Relaxed structures from a DFT study of these cases:
- a 2-atom Rh cluster on monolayer 1T-PtSe2
- a single Rh adatom on monolayer 1T-PtSe2
- a 3-atom Rh cluster on monolayer 1T-PtSe2
- a 4-atom Rh cluster on monolayer 1T-PtSe2
- a 5-atom Rh cluster on monolayer 1T-PtSe2
- a 6-atom Rh cluster on monolayer 1T-PtSe2

They can include metastable forms and reference structures, such as a clean host or a free molecule. Learned potentials proposed many of the starting structures, and made any amorphous part.

A slab (Pt16RhSe32, net moment 1 μB), relaxed in r2SCAN+rVV10:
49
Lattice="14.7368 0 0 7.3684 12.7624 0 0 0 21.2" pbc="T T F"
Se 11.049 8.506 1.945
Se 7.363 2.127 2.013
Se 11.055 2.126 2.002
Se 14.739 2.127 2.007
Se 3.695 2.16 2.001
Se 5.445 5.272 1.978
Se 9.193 5.308 1.987
Se 12.919 5.314 1.994
Se 16.613 5.311 2.001
Se 7.351 8.498 1.987
Se 14.752 8.499 1.996
Se 18.418 8.502 2.013
Se 9.219 11.722 1.994
Se 12.894 11.717 1.996
Se 16.58 11.7 2.006
Se 20.264 11.702 2.002
Pt 0.004 0.001 3.33
Pt 3.691 0.012 3.337
Pt 7.369 0.001 3.333
Pt 11.055 0.001 3.331
Pt 1.85 3.195 3.322
Pt 5.525 3.189 3.347
Pt 9.209 3.19 3.326
Pt 12.898 3.193 3.327
Pt 7.358 6.375 3.311
Pt 11.05 6.377 3.284
Pt 14.75 6.381 3.337
Pt 18.419 6.381 3.349
Pt 5.525 9.571 3.325
Pt 9.205 9.572 3.284
Pt 12.893 9.571 3.286
Pt 16.58 9.572 3.332
Se 7.371 4.268 4.647
Se 11.052 4.265 4.639
Se 5.54 7.441 4.647
Se 7.378 10.628 4.64
Se 14.724 10.628 4.645
Se 1.847 1.069 4.653
Se 5.529 1.058 4.668
Se 9.214 1.064 4.659
Se 12.897 1.066 4.655
Se 3.681 4.251 4.675
Se 14.743 4.255 4.652
Se 9.331 7.514 4.69
Se 12.773 7.505 4.676
Se 16.575 7.451 4.668
Se 11.044 10.499 4.676
Se 18.423 10.638 4.659
Rh 11.048 8.507 6.131

A slab (Pt16RhSe32, net moment 1 μB), relaxed in r2SCAN+rVV10:
49
Lattice="14.7368 0 0 7.3684 12.7624 0 0 0 21.2" pbc="T T F"
Se 14.745 2.189 1.938
Se 9.268 11.675 1.938
Se 20.197 11.66 1.934
Se 3.677 2.123 2.018
Se 7.372 2.129 2.023
Se 11.067 2.118 2.022
Se 5.53 5.32 2.023
Se 9.21 5.317 2.022
Se 12.89 5.321 2.007
Se 16.587 5.344 1.994
Se 7.367 8.526 2.022
Se 11.053 8.502 2.007
Se 14.732 8.505 1.989
Se 18.409 8.493 1.999
Se 12.921 11.693 1.994
Se 16.559 11.696 1.999
Pt 0.004 0.002 3.128
Pt 5.525 3.19 3.343
Pt 9.219 3.188 3.345
Pt 12.919 3.197 3.327
Pt 16.569 3.202 3.321
Pt 7.37 6.39 3.345
Pt 11.055 6.382 3.341
Pt 14.737 6.385 3.323
Pt 18.42 6.383 3.339
Pt 9.228 9.59 3.327
Pt 12.898 9.57 3.323
Pt 16.57 9.567 3.318
Pt 20.242 9.58 3.332
Pt 11.058 12.748 3.321
Pt 18.417 12.74 3.332
Pt 14.738 12.761 3.339
Se 1.793 1.035 4.663
Se 12.921 1.031 4.671
Se 5.518 1.058 4.663
Se 9.217 1.058 4.67
Se 3.675 4.249 4.663
Se 11.068 4.25 4.665
Se 7.372 4.256 4.666
Se 14.744 4.263 4.656
Se 12.9 7.448 4.658
Se 16.572 7.447 4.653
Se 5.524 7.453 4.67
Se 9.215 7.461 4.665
Se 11.063 10.637 4.656
Se 14.735 10.628 4.653
Se 18.405 10.626 4.653
Se 7.354 10.674 4.672
Rh 22.097 12.757 5.905

A slab (Pt16RhSe32, net moment 1 μB), relaxed in PBEsol:
49
Lattice="14.8016 0 0 7.4008 12.8186 0 0 0 21.2933" pbc="T T F"
Se 14.801 2.221 1.956
Se 12.946 5.361 2.046
Se 16.658 5.362 2.048
Se 11.115 8.531 2.046
Se 14.801 8.546 2.035
Se 9.324 11.708 1.956
Se 12.973 11.746 2.048
Se 20.279 11.708 1.962
Se 3.688 2.129 2.073
Se 7.4 2.14 2.076
Se 11.115 2.13 2.07
Se 5.554 5.338 2.075
Se 9.247 5.339 2.073
Se 18.489 8.53 2.052
Se 7.402 8.561 2.07
Se 16.632 11.747 2.052
Pt 0 0 3.091
Pt 12.973 3.213 3.341
Pt 16.629 3.215 3.339
Pt 14.801 6.417 3.339
Pt 9.269 9.629 3.341
Pt 12.958 9.61 3.339
Pt 16.644 9.61 3.34
Pt 20.336 9.627 3.343
Pt 11.099 12.793 3.34
Pt 18.505 12.798 3.343
Pt 7.399 0 3.361
Pt 5.544 3.201 3.37
Pt 9.258 3.201 3.366
Pt 3.7 6.408 3.361
Pt 7.402 6.417 3.367
Pt 11.103 6.411 3.355
Se 1.782 1.029 4.634
Se 13.015 1.033 4.644
Se 11.119 4.269 4.65
Se 14.801 4.285 4.64
Se 9.257 7.495 4.65
Se 12.957 7.481 4.643
Se 16.646 7.48 4.645
Se 11.112 10.675 4.641
Se 14.801 10.676 4.645
Se 18.492 10.677 4.639
Se 7.402 10.755 4.645
Se 5.535 1.058 4.658
Se 9.262 1.059 4.654
Se 3.683 4.265 4.658
Se 7.402 4.274 4.658
Se 5.548 7.492 4.655
Rh 22.199 12.816 5.844

A slab (Pt16RhSe32, net moment 1 μB), relaxed in rev-vdW-DF2:
49
Lattice="14.8747 0 0 7.4374 12.8819 0 0 0 21.3984" pbc="T T F"
Se 14.873 2.225 1.957
Se 13.01 5.39 2.024
Se 16.741 5.387 2.028
Se 11.172 8.572 2.024
Se 14.876 8.589 2.013
Se 18.58 8.572 2.029
Se 9.364 11.768 1.958
Se 13.036 11.805 2.028
Se 16.714 11.805 2.029
Se 20.387 11.771 1.962
Se 3.703 2.138 2.057
Se 11.17 2.14 2.053
Se 7.436 2.151 2.057
Se 5.581 5.365 2.057
Se 9.293 5.365 2.055
Se 7.438 8.604 2.053
Pt 0.002 0.001 3.138
Pt 14.875 6.45 3.349
Pt 13.023 9.657 3.349
Pt 5.57 3.216 3.382
Pt 9.303 3.217 3.379
Pt 13.034 3.234 3.358
Pt 16.713 3.232 3.36
Pt 7.437 6.448 3.38
Pt 11.158 6.442 3.368
Pt 18.592 6.441 3.372
Pt 9.318 9.671 3.359
Pt 16.728 9.658 3.352
Pt 20.435 9.672 3.359
Pt 11.156 12.857 3.36
Pt 14.874 12.88 3.372
Pt 18.594 12.861 3.359
Se 1.804 1.041 4.7
Se 13.064 1.048 4.706
Se 5.567 1.063 4.703
Se 9.306 1.064 4.7
Se 3.704 4.289 4.702
Se 7.437 4.294 4.703
Se 11.169 4.292 4.698
Se 14.873 4.311 4.687
Se 5.574 7.527 4.701
Se 9.302 7.526 4.698
Se 13.021 7.518 4.687
Se 16.728 7.518 4.689
Se 11.17 10.725 4.687
Se 14.875 10.727 4.689
Se 18.582 10.729 4.687
Se 7.44 10.789 4.706
Rh 22.305 12.877 5.928

A slab (Pt16Rh2Se32, net moment 2 μB), relaxed in r2SCAN+rVV10:
50
Lattice="14.7368 0 0 7.3684 12.7624 0 0 0 21.2" pbc="T T F"
Se 14.674 8.541 1.823
Se 12.785 5.242 1.945
Se 16.644 5.272 1.929
Se 18.493 8.473 1.926
Se 16.594 11.829 1.946
Se 3.669 2.129 2.04
Se 7.375 2.129 2.009
Se 5.585 5.296 1.973
Se 9.187 5.303 2.002
Se 7.37 8.519 2.044
Se 11.026 8.488 2.016
Se 12.907 11.724 2.015
Se 11.069 2.119 2.051
Se 14.732 2.141 2.085
Se 9.2 11.705 2.055
Se 20.253 11.698 2.08
Pt 14.713 6.379 3.089
Pt 16.57 9.588 3.085
Pt 7.387 0.014 3.343
Pt 5.543 3.188 3.325
Pt 9.211 3.187 3.342
Pt 3.74 6.35 3.285
Pt 7.379 6.377 3.341
Pt 11.038 6.358 3.335
Pt 12.902 9.563 3.287
Pt 3.691 0.005 3.356
Pt 11.042 0.01 3.389
Pt 14.733 0.004 3.395
Pt 1.857 3.212 3.373
Pt 12.879 3.199 3.391
Pt 5.518 9.549 3.365
Pt 9.21 9.57 3.368
Se 16.572 7.451 4.473
Se 12.937 7.451 4.638
Se 1.853 1.076 4.703
Se 5.538 1.067 4.675
Se 9.204 1.075 4.692
Se 12.895 1.065 4.734
Se 7.373 4.25 4.659
Se 3.714 4.267 4.665
Se 11.032 4.257 4.687
Se 14.741 4.4 4.668
Se 5.524 7.421 4.67
Se 9.217 7.437 4.683
Se 7.357 10.626 4.704
Se 11.08 10.626 4.663
Se 14.742 10.585 4.652
Se 18.298 10.556 4.654
Rh 14.884 6.712 5.886
Rh 16.382 9.278 5.902

A slab (Pt16Rh2Se32), relaxed in r2SCAN+rVV10:
50
Lattice="14.7368 0 0 7.3684 12.7624 0 0 0 21.2" pbc="T T F"
Se 3.701 2.093 1.948
Se 14.703 2.169 1.879
Se 12.91 5.335 1.889
Se 16.584 5.328 1.915
Se 14.743 8.484 1.892
Se 18.381 8.513 1.88
Se 7.385 2.116 1.963
Se 11.065 2.09 1.977
Se 5.559 5.32 1.951
Se 9.217 5.305 1.982
Se 7.398 8.508 2.029
Se 11.053 8.492 1.96
Se 9.221 11.678 2.033
Se 12.896 11.697 1.972
Se 16.62 11.704 1.967
Se 20.363 11.645 2.094
Pt 16.564 3.202 3.204
Pt 14.74 6.378 3.237
Pt 18.406 6.391 3.22
Pt 3.718 -0.001 3.329
Pt 0.058 0.081 3.301
Pt 5.534 3.184 3.273
Pt 9.226 3.167 3.297
Pt 12.893 3.196 3.26
Pt 7.387 6.352 3.326
Pt 11.06 6.37 3.285
Pt 5.498 9.488 3.303
Pt 9.236 9.556 3.343
Pt 12.901 9.559 3.264
Pt 16.581 9.567 3.253
Pt 18.468 12.733 3.321
Pt 14.762 12.753 3.285
Se 9.239 1.038 4.617
Se 5.565 1.07 4.617
Se 12.94 1.077 4.636
Se 7.376 4.219 4.62
Se 11.072 4.249 4.606
Se 3.663 4.262 4.554
Se 14.744 4.255 4.565
Se 12.915 7.433 4.578
Se 16.579 7.44 4.568
Se 14.746 10.614 4.592
Se 18.424 10.581 4.627
Se 1.939 1.109 4.725
Se 5.55 7.35 4.714
Se 9.206 7.438 4.72
Se 11.06 10.637 4.714
Rh 7.237 9.218 5.143
Rh 8.549 11.465 5.115
Se 6.67 11.073 6.346

A slab (Pt16Rh2Se32, net moment 2 μB), relaxed in r2SCAN+rVV10:
50
Lattice="14.7368 0 0 7.3684 12.7624 0 0 0 21.2" pbc="T T F"
Se 7.368 8.441 1.843
Se 11.157 8.455 1.948
Se 18.318 8.458 1.949
Se 9.217 11.775 1.927
Se 20.259 11.775 1.929
Se 3.693 2.121 2.035
Se 11.043 2.122 2.04
Se 14.734 2.199 1.967
Se 5.5 5.309 2.014
Se 9.239 5.305 2.014
Se 12.906 5.313 1.998
Se 16.564 5.315 1.994
Se 14.737 8.529 2.047
Se 7.368 2.115 2.054
Se 12.886 11.689 2.075
Se 16.587 11.689 2.075
Pt 5.519 9.56 3.113
Pt 9.218 9.562 3.109
Pt 14.739 0.07 3.278
Pt 12.895 3.206 3.335
Pt 16.576 3.208 3.328
Pt 7.369 6.387 3.294
Pt 11.076 6.383 3.337
Pt 14.737 6.383 3.334
Pt 18.398 6.384 3.336
Pt 3.661 0.004 3.365
Pt 11.077 0.004 3.365
Pt 5.521 3.191 3.362
Pt 9.213 3.19 3.366
Pt 12.894 9.554 3.383
Pt 16.579 9.555 3.384
Pt 14.737 12.755 3.391
Se 7.374 10.64 4.486
Se 1.82 1.084 4.661
Se 5.511 1.06 4.702
Se 9.225 1.057 4.704
Se 12.919 1.08 4.663
Se 3.676 4.263 4.677
Se 7.366 4.278 4.668
Se 11.057 4.262 4.682
Se 14.738 4.263 4.657
Se 12.902 7.428 4.685
Se 16.572 7.427 4.684
Se 5.558 7.459 4.661
Se 9.181 7.457 4.662
Se 10.93 10.57 4.663
Se 14.736 10.632 4.727
Se 18.544 10.571 4.66
Rh 5.915 9.505 5.902
Rh 8.837 9.508 5.906

A slab (Pt16Rh2Se32, net moment 2 μB), relaxed in r2SCAN+rVV10:
50
Lattice="14.7368 0 0 7.3684 12.7624 0 0 0 21.2" pbc="T T F"
Se 14.679 8.542 1.843
Se 16.641 5.273 1.925
Se 18.491 8.476 1.924
Se 3.674 2.123 2.036
Se 7.375 2.143 1.996
Se 5.592 5.28 1.963
Se 9.201 5.306 1.997
Se 12.796 5.252 1.953
Se 7.367 8.519 2.037
Se 11.028 8.489 2.013
Se 12.899 11.729 2.012
Se 16.587 11.818 1.952
Se 11.071 2.117 2.054
Se 14.731 2.14 2.078
Se 9.198 11.706 2.053
Se 20.249 11.698 2.078
Pt 14.726 6.38 3.112
Pt 16.574 9.584 3.111
Pt 7.38 0.02 3.337
Pt 5.542 3.183 3.33
Pt 9.213 3.19 3.339
Pt 3.747 6.345 3.274
Pt 7.382 6.371 3.33
Pt 11.042 6.361 3.338
Pt 12.898 9.571 3.292
Pt 3.685 0.004 3.362
Pt 11.038 0.008 3.389
Pt 14.73 0.004 3.393
Pt 1.857 3.209 3.365
Pt 12.88 3.199 3.389
Pt 5.518 9.549 3.365
Pt 9.207 9.569 3.363
Se 16.587 7.438 4.479
Se 1.846 1.079 4.702
Se 5.535 1.065 4.678
Se 9.197 1.077 4.689
Se 12.892 1.065 4.733
Se 3.713 4.266 4.659
Se 7.374 4.25 4.657
Se 11.034 4.258 4.69
Se 14.744 4.393 4.662
Se 5.53 7.414 4.659
Se 9.213 7.436 4.679
Se 12.92 7.466 4.657
Se 7.357 10.624 4.703
Se 11.073 10.624 4.666
Se 14.734 10.603 4.655
Se 18.304 10.559 4.662
Rh 14.872 6.751 5.901
Rh 16.326 9.271 5.895

A slab (Pt16Rh2Se32, net moment 4 μB), relaxed in r2SCAN+rVV10:
50
Lattice="14.7368 0 0 7.3684 12.7624 0 0 0 21.2" pbc="T T F"
Se 3.696 2.12 2.021
Se 11.041 2.12 2.022
Se 14.737 2.13 2.016
Se 7.369 2.173 1.963
Se 5.523 5.335 1.988
Se 9.214 5.332 1.992
Se 12.897 5.316 2.015
Se 16.576 5.316 2.014
Se 7.369 8.509 1.981
Se 11.04 8.496 1.991
Se 14.737 8.523 2.02
Se 18.436 8.495 1.988
Se 9.196 11.696 1.994
Se 12.853 11.675 1.964
Se 16.619 11.676 1.964
Se 20.276 11.697 1.994
Pt 7.368 -0.001 3.201
Pt 1.846 3.189 3.34
Pt 5.539 3.206 3.329
Pt 9.198 3.204 3.332
Pt 12.891 3.189 3.341
Pt 3.687 6.382 3.33
Pt 7.369 6.387 3.314
Pt 11.05 6.382 3.33
Pt 14.737 6.386 3.34
Pt 5.532 9.569 3.314
Pt 9.206 9.569 3.316
Pt 12.874 9.575 3.331
Pt 16.6 9.575 3.328
Pt 11.046 12.744 3.333
Pt 18.426 12.745 3.333
Pt 7.368 12.761 3.332
Se 5.532 7.448 4.646
Se 9.205 7.448 4.647
Se 7.368 10.629 4.648
Se 9.184 1.049 4.672
Se 1.844 1.057 4.663
Se 5.549 1.052 4.671
Se 12.893 1.057 4.663
Se 3.692 4.256 4.66
Se 7.368 4.272 4.656
Se 11.045 4.256 4.662
Se 14.738 4.255 4.662
Se 12.889 7.45 4.661
Se 16.585 7.451 4.66
Se 11.038 10.626 4.66
Se 18.436 10.626 4.657
Se 14.737 10.659 4.67
Rh 14.719 12.741 5.965
Rh 14.615 12.58 8.261

A slab (Pt16Rh2Se32, net moment 4 μB), relaxed in r2SCAN+rVV10:
50
Lattice="14.7368 0 0 7.3684 12.7624 0 0 0 21.2" pbc="T T F"
Se 3.695 2.116 1.992
Se 7.368 2.127 1.982
Se 11.04 2.115 1.991
Se 14.738 2.142 2.02
Se 5.541 5.314 1.992
Se 9.195 5.314 1.991
Se 12.855 5.294 1.962
Se 16.62 5.293 1.964
Se 7.369 8.511 2.016
Se 11.063 8.502 2.022
Se 18.41 8.5 2.021
Se 14.737 8.556 1.962
Se 9.208 11.696 2.016
Se 12.891 11.714 1.991
Se 16.582 11.716 1.991
Se 20.264 11.698 2.016
Pt 14.737 6.381 3.201
Pt 3.687 0.001 3.33
Pt 7.368 0.006 3.316
Pt 11.049 0.002 3.332
Pt 14.737 0.005 3.338
Pt 1.861 3.194 3.333
Pt 5.531 3.188 3.313
Pt 9.205 3.188 3.315
Pt 12.876 3.194 3.33
Pt 3.69 6.363 3.333
Pt 7.369 6.379 3.331
Pt 11.047 6.363 3.33
Pt 9.214 9.57 3.344
Pt 12.908 9.586 3.331
Pt 16.567 9.587 3.33
Pt 20.26 9.569 3.34
Se 5.531 1.068 4.648
Se 9.204 1.068 4.649
Se 7.367 4.248 4.648
Se 1.847 1.067 4.662
Se 12.89 1.069 4.66
Se 3.7 4.245 4.658
Se 11.038 4.245 4.657
Se 14.736 4.28 4.67
Se 5.525 7.438 4.662
Se 9.214 7.436 4.662
Se 12.92 7.43 4.67
Se 16.556 7.433 4.67
Se 7.367 10.637 4.663
Se 11.061 10.637 4.662
Se 18.414 10.637 4.66
Se 14.738 10.652 4.657
Rh 14.742 6.378 5.968
Rh 14.757 6.37 8.27

A slab (Pt16Rh2Se32), relaxed in r2SCAN+rVV10:
50
Lattice="14.7368 0 0 7.3684 12.7624 0 0 0 21.2" pbc="T T F"
Se 3.699 2.094 1.945
Se 14.71 2.168 1.874
Se 5.56 5.321 1.944
Se 12.91 5.324 1.897
Se 16.578 5.319 1.912
Se 14.74 8.491 1.897
Se 18.374 8.511 1.876
Se 7.384 2.116 1.954
Se 11.067 2.091 1.962
Se 9.212 5.316 1.971
Se 7.398 8.514 2.038
Se 11.043 8.513 1.963
Se 9.221 11.671 2.041
Se 12.896 11.697 1.974
Se 16.617 11.703 1.963
Se 20.364 11.642 2.095
Pt 16.564 3.199 3.21
Pt 14.739 6.379 3.234
Pt 18.406 6.389 3.213
Pt 3.717 0.001 3.329
Pt 0.054 0.076 3.303
Pt 5.534 3.185 3.266
Pt 9.228 3.172 3.281
Pt 12.897 3.191 3.252
Pt 7.384 6.351 3.326
Pt 11.058 6.381 3.274
Pt 5.491 9.488 3.304
Pt 12.897 9.567 3.274
Pt 16.581 9.569 3.253
Pt 18.467 12.736 3.313
Pt 14.762 12.756 3.283
Pt 9.236 9.556 3.369
Se 9.24 1.046 4.607
Se 5.566 1.074 4.613
Se 12.935 1.086 4.624
Se 7.379 4.215 4.611
Se 3.666 4.263 4.551
Se 11.071 4.251 4.593
Se 14.742 4.254 4.563
Se 12.912 7.434 4.575
Se 16.58 7.439 4.564
Se 14.748 10.618 4.594
Se 18.424 10.59 4.625
Se 1.942 1.104 4.721
Se 5.543 7.343 4.717
Se 9.202 7.43 4.723
Se 11.058 10.649 4.726
Rh 7.23 9.209 5.14
Rh 8.539 11.473 5.135
Se 6.727 11.013 6.435

A slab (Pt16Rh2Se32), relaxed in PBEsol:
50
Lattice="14.8016 0 0 7.4008 12.8186 0 0 0 21.2933" pbc="T T F"
Se 7.378 2.154 1.937
Se 12.842 5.267 1.861
Se 9.224 5.351 1.937
Se 14.77 8.564 1.949
Se 16.661 11.882 1.862
Se 11.115 2.128 1.996
Se 5.511 5.364 2.01
Se 11.075 8.572 2.01
Se 12.916 11.76 2.011
Se 3.645 2.153 2.065
Se 14.806 2.174 2.1
Se 7.359 8.585 2.065
Se 20.321 11.728 2.1
Se 9.211 11.773 2.071
Se 16.727 5.397 2.164
Se 18.491 8.453 2.164
Pt 14.682 6.383 3.137
Pt 16.614 9.73 3.137
Pt 9.235 3.214 3.235
Pt 3.679 0.012 3.341
Pt 7.398 0.03 3.252
Pt 11.061 0.019 3.324
Pt 5.548 3.199 3.291
Pt 12.914 3.23 3.324
Pt 7.405 6.415 3.291
Pt 11.074 6.397 3.252
Pt 9.23 9.626 3.341
Pt 12.936 9.623 3.309
Pt 14.772 0.017 3.377
Pt 16.652 3.236 3.419
Pt 20.326 9.598 3.419
Pt 3.763 6.373 3.531
Se 12.975 7.465 4.549
Se 14.824 10.668 4.549
Se 5.569 1.068 4.592
Se 9.209 1.106 4.569
Se 7.411 4.267 4.553
Se 11.048 4.29 4.568
Se 9.261 7.462 4.592
Se 11.09 10.689 4.628
Se 1.835 1.065 4.673
Se 12.905 1.095 4.652
Se 3.759 4.177 4.71
Se 14.777 4.405 4.654
Se 5.663 7.474 4.71
Se 18.375 10.637 4.654
Se 7.396 10.697 4.673
Rh 15.14 6.824 5.603
Rh 16.463 9.114 5.603
Se 17.421 7.034 5.724

A slab (Pt16Rh2Se32), relaxed in rev-vdW-DF2:
50
Lattice="14.8747 0 0 7.4374 12.8819 0 0 0 21.3984" pbc="T T F"
Se 12.918 5.303 1.848
Se 16.741 11.926 1.847
Se 7.412 2.167 1.913
Se 9.267 5.38 1.913
Se 11.166 2.141 1.958
Se 3.664 2.166 2.044
Se 5.532 5.394 1.998
Se 7.394 8.625 2.044
Se 11.136 8.612 1.991
Se 14.859 8.596 1.981
Se 9.262 11.828 2.042
Se 12.984 11.815 1.991
Se 14.882 2.182 2.065
Se 20.425 11.784 2.065
Se 16.793 5.434 2.179
Se 18.566 8.503 2.178
Pt 9.279 3.231 3.239
Pt 14.749 6.412 3.205
Pt 16.696 9.786 3.202
Pt 3.7 0.01 3.349
Pt 7.436 0.033 3.261
Pt 11.119 0.021 3.321
Pt 5.574 3.215 3.303
Pt 12.978 3.241 3.321
Pt 7.44 6.447 3.303
Pt 11.127 6.426 3.262
Pt 9.278 9.673 3.348
Pt 12.999 9.671 3.331
Pt 14.849 0.015 3.375
Pt 16.732 3.246 3.429
Pt 20.43 9.65 3.429
Pt 3.78 6.406 3.562
Se 5.598 1.073 4.632
Se 9.26 1.113 4.602
Se 7.448 4.288 4.596
Se 11.104 4.305 4.602
Se 9.307 7.498 4.632
Se 13.011 7.51 4.623
Se 14.877 10.742 4.622
Se 1.843 1.065 4.708
Se 12.971 1.098 4.68
Se 14.835 4.381 4.712
Se 11.142 10.743 4.67
Se 18.498 10.724 4.712
Se 7.437 10.753 4.708
Se 3.778 4.188 4.757
Se 5.7 7.516 4.756
Rh 15.215 6.872 5.679
Rh 16.537 9.157 5.678
Se 17.513 7.067 5.814

A slab (Pt16Rh2Se32, net moment 3.5 μB), relaxed in PBEsol:
50
Lattice="14.8016 0 0 7.4008 12.8186 0 0 0 21.2933" pbc="T T F"
Se 3.719 2.12 2.026
Se 7.402 2.139 2.016
Se 11.083 2.12 2.028
Se 5.569 5.34 2.036
Se 9.236 5.342 2.04
Se 12.896 5.316 1.998
Se 16.704 5.315 1.993
Se 14.801 8.61 2.007
Se 12.945 11.762 2.036
Se 16.658 11.763 2.036
Se 14.801 2.154 2.062
Se 11.121 8.535 2.084
Se 18.482 8.537 2.079
Se 7.402 8.55 2.068
Se 9.248 11.745 2.062
Se 20.355 11.745 2.062
Pt 14.801 6.411 3.187
Pt 3.703 0.001 3.344
Pt 7.401 0.006 3.322
Pt 11.099 0 3.344
Pt 1.876 3.21 3.336
Pt 5.555 3.203 3.323
Pt 9.247 3.203 3.325
Pt 12.925 3.209 3.339
Pt 14.802 0.006 3.353
Pt 3.705 6.385 3.351
Pt 7.401 6.408 3.351
Pt 11.098 6.386 3.36
Pt 9.256 9.611 3.364
Pt 12.97 9.631 3.362
Pt 16.633 9.631 3.36
Pt 20.347 9.611 3.362
Se 1.857 1.078 4.64
Se 5.559 1.074 4.625
Se 9.243 1.073 4.626
Se 12.945 1.076 4.641
Se 3.718 4.257 4.64
Se 7.4 4.263 4.63
Se 11.084 4.256 4.646
Se 14.802 4.311 4.637
Se 7.4 10.685 4.648
Se 14.802 10.714 4.65
Se 16.61 7.449 4.658
Se 5.547 7.467 4.651
Se 9.252 7.468 4.655
Se 12.997 7.452 4.665
Se 11.108 10.69 4.653
Se 18.495 10.688 4.651
Rh 14.809 6.376 5.926
Rh 14.833 6.215 8.195

A slab (Pt16Rh2Se32, net moment 3.5 μB), relaxed in rev-vdW-DF2:
50
Lattice="14.8747 0 0 7.4374 12.8819 0 0 0 21.3984" pbc="T T F"
Se 3.736 2.131 2.013
Se 7.437 2.148 2.001
Se 11.138 2.131 2.011
Se 12.971 5.343 1.993
Se 16.779 5.342 1.993
Se 5.596 5.365 2.019
Se 9.279 5.366 2.019
Se 7.438 8.593 2.049
Se 14.875 8.637 1.992
Se 9.292 11.805 2.048
Se 13.01 11.827 2.015
Se 16.739 11.829 2.012
Se 20.457 11.805 2.047
Se 14.875 2.165 2.055
Se 11.17 8.579 2.057
Se 18.579 8.579 2.056
Pt 14.875 6.44 3.228
Pt 7.437 0.005 3.338
Pt 5.582 3.219 3.342
Pt 9.292 3.219 3.34
Pt 3.721 0.001 3.36
Pt 11.153 0.001 3.359
Pt 14.875 0.005 3.375
Pt 1.887 3.225 3.363
Pt 12.988 3.224 3.362
Pt 3.726 6.418 3.367
Pt 7.437 6.44 3.364
Pt 11.149 6.418 3.366
Pt 9.301 9.659 3.377
Pt 13.032 9.679 3.363
Pt 16.718 9.681 3.362
Pt 20.448 9.659 3.376
Se 1.868 1.079 4.694
Se 5.586 1.077 4.674
Se 9.289 1.078 4.673
Se 13.006 1.08 4.693
Se 3.739 4.282 4.693
Se 7.437 4.285 4.676
Se 11.136 4.281 4.691
Se 14.875 4.317 4.709
Se 5.577 7.506 4.698
Se 9.299 7.505 4.698
Se 13.044 7.498 4.712
Se 16.707 7.5 4.711
Se 7.437 10.736 4.698
Se 11.166 10.739 4.695
Se 18.583 10.739 4.693
Se 14.875 10.759 4.688
Rh 14.885 6.408 5.994
Rh 14.947 6.169 8.28

A slab (Pt16Rh3Se32, net moment 3 μB), relaxed in r2SCAN+rVV10:
51
Lattice="14.7368 0 0 7.3684 12.7624 0 0 0 21.2" pbc="T T F"
Se 16.576 11.697 1.718
Se 7.372 2.25 1.949
Se 11.061 2.26 1.944
Se 14.633 8.434 1.939
Se 18.529 8.451 1.95
Se 12.778 11.647 1.939
Se 20.384 11.64 1.945
Se 9.218 5.375 1.974
Se 7.422 8.486 1.973
Se 10.965 8.457 1.962
Se 3.692 2.125 2.124
Se 14.741 2.127 2.121
Se 5.499 5.301 2.084
Se 12.92 5.304 2.079
Se 16.581 5.326 2.124
Se 9.208 11.73 2.081
Pt 16.57 9.577 3.062
Pt 14.737 12.752 3.06
Pt 18.418 12.76 3.051
Pt 9.221 3.262 3.316
Pt 7.379 6.388 3.33
Pt 11.045 6.381 3.346
Pt 5.594 9.545 3.316
Pt 12.829 9.534 3.286
Pt 9.207 9.565 3.345
Pt 1.848 3.194 3.447
Pt 5.555 3.197 3.408
Pt 12.877 3.202 3.403
Pt 3.705 6.402 3.407
Pt 14.719 6.397 3.41
Pt 7.368 12.742 3.41
Pt 11.057 12.739 3.411
Se 9.197 1.033 4.527
Se 14.726 10.631 4.535
Se 18.388 10.639 4.528
Se 5.676 0.974 4.678
Se 12.742 0.978 4.66
Se 7.398 4.279 4.693
Se 11.038 4.271 4.703
Se 9.208 7.444 4.66
Se 5.563 7.458 4.693
Se 12.862 7.464 4.685
Se 16.577 7.619 4.677
Se 7.376 10.611 4.704
Se 11.052 10.598 4.684
Se 1.845 1.054 4.765
Se 3.703 4.265 4.762
Se 14.728 4.26 4.763
Rh 16.56 10.03 5.878
Rh 15.117 12.523 5.877
Rh 18.045 12.546 5.903

A slab (Pt16Rh3Se32, net moment 1 μB), relaxed in r2SCAN+rVV10:
51
Lattice="14.7368 0 0 7.3684 12.7624 0 0 0 21.2" pbc="T T F"
Se 14.75 2.318 1.786
Se 11.033 2.134 1.948
Se 12.898 5.41 1.873
Se 3.66 2.093 2.048
Se 7.344 2.116 2.029
Se 5.508 5.316 2.036
Se 9.215 5.3 1.966
Se 16.579 5.314 1.974
Se 7.427 8.482 2.006
Se 11.075 8.537 1.979
Se 18.385 8.51 2.018
Se 14.732 8.55 1.982
Se 20.265 11.723 1.97
Se 9.197 11.643 2.069
Se 12.879 11.719 2.058
Se 16.579 11.684 2.058
Pt 14.713 0.19 3.124
Pt 12.895 3.261 3.202
Pt 11.066 0.023 3.318
Pt 9.211 3.188 3.31
Pt 16.538 3.216 3.3
Pt 7.388 6.356 3.329
Pt 11.065 6.384 3.271
Pt 14.736 6.409 3.267
Pt 5.562 9.575 3.297
Pt 12.902 9.578 3.341
Pt 7.363 0.001 3.372
Pt 5.504 3.179 3.358
Pt 18.393 6.374 3.355
Pt 9.242 9.512 3.404
Pt 16.57 9.569 3.381
Pt 11.025 12.736 3.402
Se 12.932 1.136 4.568
Se 11.078 4.26 4.587
Se 14.695 4.292 4.583
Se 12.902 7.431 4.615
Se 1.741 1.022 4.68
Se 5.514 1.063 4.701
Se 9.227 1.078 4.663
Se 3.646 4.24 4.675
Se 7.372 4.236 4.66
Se 9.248 7.356 4.677
Se 16.547 7.43 4.671
Se 5.569 7.459 4.664
Se 11.065 10.607 4.713
Se 14.733 10.633 4.7
Se 18.541 10.688 4.692
Se 7.384 10.2 4.946
Rh 7.155 12.356 5.667
Rh 6.415 8.763 6.473
Rh 19.999 10.947 6.562
